Relaxed structures from a DFT study of the In vacancy at the perfect screw dislocation in InP (F-43m)

They can include metastable forms and reference structures, such as a clean host or a free molecule. Learned potentials proposed many of the starting structures, and made any amorphous part.

The defect in the dipole's cell (In287P288, charge -1), relaxed in r2SCAN:
575
Lattice="22.1075 -20.4519 2.0873 21.4886 20.4519 -2.0897 0 0 16.707" pbc="T T T"
In 31.329 10.656 -1.045
P 14.395 9.735 -0.792
P 28.916 9.835 -0.806
In 14.393 7.177 -0.695
P 26.543 6.424 -0.567
P 21.657 9.807 -0.567
In 16.804 10.603 -0.637
In 24.072 10.671 -0.61
P 16.796 13.159 -0.615
P 24.055 13.23 -0.55
In 26.47 14.092 -0.645
P 19.266 6.383 -0.527
In 21.678 7.25 -0.501
In 19.203 14.029 -0.522
In 19.31 3.83 -0.352
P 19.171 16.582 -0.368
P 24.263 3.025 -0.251
In 26.724 3.874 -0.292
In 21.572 17.46 -0.342
In 17.112 0.415 -0.029
In 42.327 0.416 0.019
In 24.271 0.472 0.018
P 21.474 20.006 -0.04
P 14.778 -0.523 0.054
P 29.135 -0.328 0.086
In 6.011 0.494 0.099
In 21.909 -2.96 0.3
P 26.763 -3.779 0.427
In 14.704 -3.065 0.414
In 31.63 0.508 0.438
P 5.912 3.035 0.411
In 37.381 3.748 0.396
In 29.16 -2.847 0.511
P 35.014 2.828 0.577
P 12.351 -4.038 0.732
In 8.322 3.85 0.677
In 12.289 -6.557 0.809
P 8.328 6.419 0.785
P 31.617 -7.202 0.863
In 32.583 7.279 0.903
P 10.746 9.788 1.021
P 32.565 9.832 1.005
In 10.745 7.221 1.135
P 9.84 -7.236 1.167
In 34.004 -6.316 1.211
P 30.187 6.435 1.22
In 13.164 10.62 1.246
P 33.932 -3.718 1.287
In 27.718 10.66 1.328
P 13.24 2.896 1.387
In 30.675 3.908 1.414
P 15.622 6.345 1.428
P 27.704 13.234 1.407
P 11.154 -0.61 1.528
In 18.034 7.209 1.541
In 25.313 7.272 1.513
P 18.021 9.767 1.467
P 25.291 9.832 1.468
In 20.432 10.634 1.521
In 15.569 14.026 1.452
P 4.945 -3.797 1.631
In 36.371 -2.984 1.622
In 7.341 -2.88 1.554
In 15.64 3.786 1.598
P 22.897 6.407 1.593
P 20.416 13.191 1.564
In 22.826 14.058 1.558
P 22.787 16.613 1.726
P 20.534 2.977 1.765
P 28.099 3.095 1.796
In 22.947 3.85 1.769
P 36.126 -0.449 1.988
In 13.464 0.387 2.011
P 18.219 -0.455 2.124
In 2.367 0.448 2.071
In 20.614 0.431 2.082
In 38.583 0.389 2.082
In 27.892 0.544 2.091
P 7.236 -0.357 2.164
P 25.489 -0.361 2.155
P 20.783 -17.486 2.394
In 23.187 -16.605 2.405
P 23.141 -3.808 2.413
In 18.293 -3.006 2.392
P 15.892 -3.882 2.527
In 25.549 -2.911 2.474
P 38.594 2.932 2.476
In 4.708 3.874 2.516
P 23.175 -14.047 2.558
In 18.321 -13.255 2.588
In 25.581 -13.176 2.642
In 20.738 -9.813 2.611
P 20.741 -7.251 2.562
In 23.149 -6.367 2.577
In 33.383 3.752 2.557
P 15.921 -14.132 2.685
P 18.332 -10.691 2.659
P 25.585 -10.613 2.673
P 27.994 -7.17 2.73
In 15.9 -6.437 2.661
P 30.382 -3.736 2.721
In 11.037 -3.024 2.696
In 27.991 -9.732 2.819
P 9.556 3.128 2.838
In 13.5 -9.841 2.868
P 13.497 -7.286 2.912
In 30.412 -6.317 2.91
P 33.788 6.327 2.908
In 9.481 0.592 3.088
In 31.33 10.647 3.143
P 35.267 -7.27 3.275
In 8.628 -6.341 3.307
P 11.986 6.353 3.275
In 32.71 -2.903 3.44
In 11.993 3.78 3.398
In 28.979 7.173 3.365
P 14.38 9.774 3.374
P 28.931 9.762 3.382
P 8.661 -3.764 3.506
In 14.396 7.209 3.48
In 16.797 10.618 3.536
In 26.465 14.077 3.522
P 19.252 6.361 3.648
P 26.527 6.421 3.594
P 21.65 9.794 3.61
In 24.064 10.658 3.567
P 16.782 13.178 3.552
P 24.05 13.217 3.626
P 37.651 -3.871 3.665
P 16.871 2.925 3.735
In 26.609 3.866 3.744
In 21.664 7.235 3.668
In 19.194 14.039 3.653
In 3.702 -2.96 3.765
In 40.054 -3.006 3.811
In 19.285 3.804 3.821
P 19.157 16.595 3.804
In 21.561 17.47 3.837
P 24.179 3.012 3.867
P 39.949 -0.458 4.08
P 3.53 -0.424 4.148
In 16.908 0.387 4.15
In 42.348 0.416 4.143
P 30.948 0.924 4.131
P 21.448 20.017 4.134
P 21.823 -0.436 4.183
In 5.902 0.452 4.239
In 24.2 0.467 4.17
In 34.99 0.485 4.179
P 14.467 -0.485 4.255
P 29.111 -0.307 4.283
P 24.414 -17.456 4.471
In 19.522 -16.656 4.501
P 19.503 -3.868 4.489
In 21.903 -2.984 4.474
In 19.519 -6.424 4.646
P 26.771 -3.746 4.624
In 14.634 -3.033 4.589
P 5.94 3.016 4.588
P 34.761 3 4.648
In 37.253 3.784 4.554
P 19.539 -14.094 4.664
P 26.799 -14.021 4.735
In 21.946 -13.215 4.65
P 21.954 -10.651 4.702
In 24.364 -9.772 4.747
P 17.116 -7.298 4.734
P 24.369 -7.207 4.685
In 14.693 -13.286 4.802
In 17.113 -9.857 4.76
In 26.78 -6.319 4.79
In 29.199 -2.896 4.778
P 32.58 -0.404 4.849
In 29.207 -13.165 4.926
P 14.712 -10.727 4.91
P 29.208 -10.607 4.922
P 12.193 -3.782 4.885
In 8.324 3.964 4.9
P 31.625 -7.229 5.039
In 12.227 -6.38 4.982
P 8.315 6.498 4.975
In 32.517 7.12 5.026
In 31.63 -9.792 5.155
P 32.525 9.708 5.176
P 10.749 9.798 5.2
In 34.057 -6.465 5.349
P 30.179 6.046 5.335
In 10.755 7.235 5.31
P 9.83 -7.231 5.355
P 34.085 -3.916 5.387
In 13.165 10.628 5.442
In 27.704 10.651 5.474
P 13.223 2.831 5.598
In 30.123 3.312 5.623
P 15.613 6.322 5.596
P 18.016 9.762 5.635
P 25.283 9.813 5.641
P 27.683 13.216 5.58
In 15.568 14.026 5.633
In 7.361 -2.931 5.705
In 18.025 7.2 5.715
In 25.295 7.25 5.68
In 20.428 10.633 5.695
P 20.416 13.193 5.734
In 22.827 14.064 5.729
P 4.951 -3.817 5.801
In 36.46 -3.003 5.757
In 15.626 3.755 5.783
P 22.881 6.4 5.767
P 27.637 2.935 5.906
P 20.523 2.968 5.935
In 22.933 3.847 5.933
P 22.797 16.622 5.894
In 9.457 0.551 6.039
P 36.42 -0.457 6.08
P 18.203 -0.478 6.224
In 20.59 0.419 6.225
In 38.795 0.416 6.208
P 25.315 -0.453 6.307
P 7.117 -0.422 6.293
In 2.357 0.448 6.278
In 27.686 0.41 6.282
In 13.365 0.346 6.441
P 20.776 -17.491 6.552
In 23.18 -16.614 6.569
P 23.09 -3.852 6.597
In 18.265 -3.026 6.551
P 38.584 2.947 6.583
P 23.172 -14.056 6.729
P 20.719 -7.272 6.745
P 15.867 -3.916 6.659
In 25.489 -2.98 6.673
In 4.703 3.87 6.665
In 18.307 -13.263 6.768
In 25.578 -13.182 6.817
P 18.317 -10.7 6.843
P 25.575 -10.624 6.847
In 20.725 -9.831 6.791
In 15.875 -6.475 6.819
In 23.126 -6.404 6.758
P 15.894 -14.114 6.879
P 27.98 -7.209 6.905
P 30.41 -3.822 6.923
In 13.453 -9.901 7.002
In 27.988 -9.768 6.99
P 13.463 -7.332 7.008
P 9.546 2.987 6.968
In 33.726 3.791 6.978
In 30.399 -6.382 7.093
In 11.038 -3.133 7.125
P 32.876 -0.589 7.092
P 33.747 6.353 7.114
In 31.315 10.601 7.298
In 32.834 -3.116 7.436
P 11.972 6.344 7.448
In 28.96 7.121 7.411
P 35.259 -7.261 7.497
In 8.603 -6.367 7.495
P 14.39 9.738 7.542
P 28.918 9.716 7.5
P 11.155 -0.615 7.606
In 11.947 3.777 7.55
P 8.609 -3.805 7.72
In 14.394 7.179 7.651
In 16.799 10.607 7.711
In 24.065 10.665 7.736
P 16.787 13.166 7.725
In 26.465 14.087 7.695
P 31.389 2.963 7.754
P 19.259 6.377 7.826
P 26.515 6.39 7.755
P 21.65 9.803 7.787
P 24.048 13.227 7.803
In 19.196 14.033 7.828
P 37.647 -3.869 7.858
In 3.714 -2.947 7.932
P 16.901 2.937 7.918
In 21.67 7.244 7.851
In 40.051 -3.006 7.995
In 19.302 3.824 7.999
In 26.504 3.845 8.007
P 19.168 16.589 7.977
In 21.57 17.465 8.009
In 35.126 0.371 8.147
P 24.099 2.985 8.064
P 39.952 -0.46 8.296
P 3.61 -0.406 8.324
In 17.111 0.406 8.328
In 42.344 0.42 8.338
P 21.468 20.012 8.298
P 14.777 -0.534 8.409
P 21.751 -0.445 8.37
P 28.892 -0.432 8.386
In 24.14 0.442 8.369
In 6.012 0.49 8.453
P 24.406 -17.454 8.643
In 19.517 -16.641 8.648
P 19.465 -3.87 8.665
In 21.868 -2.992 8.654
In 31.23 0.542 8.674
P 19.541 -14.089 8.836
In 21.949 -13.222 8.823
In 19.496 -6.427 8.822
P 26.734 -3.82 8.796
In 14.695 -3.079 8.767
P 5.912 3.031 8.762
In 37.406 3.755 8.763
P 26.798 -14.024 8.911
P 21.947 -10.664 8.877
In 17.091 -9.856 8.938
In 24.356 -9.794 8.927
P 17.088 -7.295 8.913
P 24.349 -7.238 8.863
In 29.144 -2.935 8.925
P 35.008 2.853 8.934
In 14.673 -13.262 8.996
In 26.758 -6.37 8.971
In 8.323 3.843 9.031
In 29.2 -13.152 9.137
P 14.675 -10.696 9.092
P 29.207 -10.598 9.112
P 12.342 -4.057 9.086
P 8.326 6.411 9.139
P 31.628 -7.234 9.229
In 12.274 -6.58 9.161
In 31.635 -9.797 9.343
In 32.555 7.224 9.261
P 10.745 9.772 9.382
P 32.548 9.789 9.366
P 9.83 -7.282 9.518
In 10.744 7.208 9.492
In 34.035 -6.395 9.563
P 34.022 -3.819 9.623
P 30.115 6.494 9.585
In 13.17 10.586 9.601
In 27.719 10.638 9.62
P 13.246 2.894 9.744
P 27.704 13.217 9.734
In 30.119 3.975 9.756
P 15.621 6.347 9.781
P 18.016 9.77 9.819
P 25.291 9.821 9.808
In 15.571 14.009 9.81
In 7.336 -2.885 9.907
P 11.155 -0.614 9.869
P 22.892 6.399 9.945
In 18.035 7.209 9.898
In 25.309 7.261 9.852
In 20.429 10.635 9.876
P 20.406 13.194 9.918
In 22.818 14.06 9.91
P 4.939 -3.8 9.983
In 36.443 -3.021 9.958
In 15.647 3.786 9.957
P 20.506 2.965 10.13
P 27.75 3.003 10.072
In 22.907 3.845 10.143
P 22.775 16.616 10.083
P 36.286 -0.481 10.286
In 2.363 0.449 10.42
In 13.465 0.383 10.365
In 38.709 0.391 10.401
P 18.206 -0.464 10.491
P 7.23 -0.362 10.52
P 25.334 -0.424 10.485
In 20.6 0.42 10.466
In 27.712 0.44 10.451
P 20.769 -17.483 10.709
In 23.178 -16.607 10.741
P 23.093 -3.842 10.764
In 18.278 -3.015 10.751
In 25.496 -2.962 10.836
P 38.655 2.929 10.811
P 23.17 -14.052 10.907
In 18.316 -13.26 10.944
P 20.718 -7.27 10.914
In 23.124 -6.395 10.93
P 15.879 -3.892 10.883
In 4.704 3.871 10.864
P 15.909 -14.132 11.041
In 25.577 -13.185 10.993
P 18.318 -10.699 11.011
P 25.579 -10.624 11.027
In 20.726 -9.828 10.964
In 15.887 -6.449 11.016
In 11.035 -3.023 11.044
P 27.993 -7.194 11.088
P 30.449 -3.777 11.08
In 33.794 3.774 11.145
In 13.48 -9.859 11.228
In 27.987 -9.75 11.174
P 9.554 3.12 11.193
P 13.483 -7.302 11.267
In 30.413 -6.341 11.271
P 33.787 6.345 11.288
In 9.482 0.581 11.438
In 31.279 0.59 11.524
In 31.338 10.669 11.492
P 35.278 -7.315 11.642
In 8.626 -6.35 11.648
P 11.985 6.347 11.633
In 28.911 7.305 11.719
P 14.378 9.767 11.742
P 28.913 9.859 11.724
In 32.862 -3.05 11.776
P 31.381 3.122 11.771
In 11.991 3.775 11.753
In 14.396 7.204 11.839
P 8.661 -3.771 11.854
P 26.512 6.431 11.948
In 16.795 10.616 11.895
In 24.072 10.653 11.916
P 16.777 13.175 11.919
In 26.469 14.07 11.857
P 37.668 -3.891 12.031
P 19.261 6.363 12.007
In 21.676 7.232 12.031
P 21.655 9.792 11.962
P 24.052 13.214 11.973
In 19.187 14.041 12.014
In 3.693 -2.959 12.117
P 16.881 2.931 12.101
In 26.542 3.875 12.149
In 40.064 -3.01 12.17
P 24.141 2.999 12.244
In 19.3 3.806 12.202
P 19.145 16.597 12.178
In 21.55 17.472 12.2
P 39.981 -0.464 12.447
P 3.518 -0.422 12.503
P 29.061 -0.348 12.513
In 16.912 0.392 12.518
In 35.301 0.375 12.537
In 42.371 0.419 12.501
P 21.437 20.019 12.511
P 14.469 -0.478 12.615
P 21.838 -0.436 12.561
In 5.893 0.452 12.593
In 24.229 0.455 12.584
P 24.408 -17.455 12.812
In 19.568 -16.647 12.84
P 19.499 -3.868 12.846
In 21.898 -2.984 12.836
P 33.013 -0.686 12.84
In 14.637 -3.025 12.946
P 5.932 3.016 12.94
P 19.548 -14.088 13.014
In 21.953 -13.212 13.003
P 24.356 -7.219 13.035
In 19.518 -6.423 13.001
P 26.752 -3.782 12.958
In 37.437 3.781 12.958
P 26.794 -14.026 13.088
P 21.951 -10.652 13.054
In 17.116 -9.855 13.117
In 24.36 -9.779 13.101
P 17.114 -7.297 13.089
In 26.764 -6.338 13.14
In 29.162 -2.876 13.054
P 35.056 2.885 13.133
In 14.711 -13.28 13.172
P 12.195 -3.768 13.237
In 29.203 -13.174 13.28
P 14.713 -10.723 13.269
P 29.202 -10.62 13.278
In 12.231 -6.364 13.334
In 8.319 3.96 13.251
P 8.312 6.494 13.33
P 31.624 -7.251 13.402
In 32.566 7.218 13.435
In 31.621 -9.806 13.513
P 32.556 9.788 13.534
P 10.745 9.795 13.559
P 9.834 -7.212 13.704
In 34.073 -6.554 13.742
In 10.75 7.232 13.666
P 34.126 -4.049 13.791
P 30.143 6.44 13.763
In 13.164 10.61 13.823
In 27.695 10.692 13.845
In 30.167 3.88 13.924
P 27.682 13.249 13.933
P 13.223 2.835 13.954
P 15.615 6.325 13.956
P 18.02 9.764 13.991
P 25.287 9.821 14
In 20.434 10.633 14.048
In 15.563 14.015 14.011
P 4.952 -3.82 14.145
In 36.465 -3.052 14.137
In 7.361 -2.928 14.052
In 15.626 3.759 14.142
P 22.9 6.402 14.133
In 18.029 7.203 14.071
In 25.312 7.259 14.056
P 20.42 13.193 14.088
In 22.833 14.062 14.081
P 27.772 3.04 14.24
P 22.799 16.62 14.248
P 20.564 2.979 14.316
In 22.99 3.849 14.348
In 9.457 0.548 14.396
P 18.23 -0.463 14.587
P 36.514 -0.531 14.561
P 7.114 -0.419 14.644
In 2.349 0.448 14.641
In 20.624 0.429 14.605
In 38.845 0.389 14.606
In 27.947 0.507 14.638
P 25.507 -0.377 14.673
In 13.357 0.352 14.798
P 20.8 -17.487 14.903
In 23.197 -16.609 14.922
P 23.128 -3.816 14.947
In 18.282 -3.01 14.911
P 15.883 -3.895 15.015
In 25.532 -2.92 15.007
P 38.686 2.926 14.992
In 4.702 3.873 15.021
P 23.179 -14.051 15.083
In 18.335 -13.244 15.125
In 20.74 -9.81 15.145
P 20.737 -7.251 15.099
In 23.144 -6.372 15.109
P 32.868 -0.558 15.089
P 15.933 -14.11 15.235
In 25.583 -13.176 15.172
P 18.334 -10.682 15.197
P 25.579 -10.618 15.202
In 15.895 -6.452 15.176
P 30.407 -3.78 15.226
In 27.99 -9.758 15.343
P 27.985 -7.201 15.253
P 9.542 2.987 15.321
In 33.754 3.754 15.318
In 13.485 -9.855 15.363
P 13.482 -7.295 15.362
In 30.395 -6.331 15.427
In 11.042 -3.121 15.479
P 33.783 6.345 15.469
In 32.843 -3.018 15.722
In 8.607 -6.348 15.845
P 11.97 6.345 15.803
P 35.259 -7.287 15.905
P 31.409 2.897 15.863
In 11.941 3.779 15.904
In 28.948 7.276 15.887
P 11.152 -0.606 15.972
P 8.612 -3.789 16.07
P 37.627 -3.887 16.264
In 3.718 -2.952 16.283
P 16.907 2.945 16.272
In 40.026 -3.011 16.376
In 34.945 0.331 16.497
P 39.938 -0.47 16.726
P 3.611 -0.409 16.68
P 21.852 -0.408 16.729
P 24.406 -17.452 17.004
In 19.582 -16.635 17.024
P 19.502 -3.845 17.02
P 19.563 -14.079 17.193
In 21.964 -13.206 17.179
P 21.961 -10.647 17.232
P 24.366 -7.213 17.215
In 19.519 -6.405 17.178
P 26.8 -14.019 17.267
In 14.694 -13.255 17.349
In 17.111 -9.84 17.294
In 24.367 -9.772 17.279
P 17.11 -7.276 17.268
In 26.774 -6.333 17.31
P 14.698 -10.684 17.443
In 29.202 -13.143 17.49
P 29.209 -10.587 17.466
In 31.634 -9.771 17.692
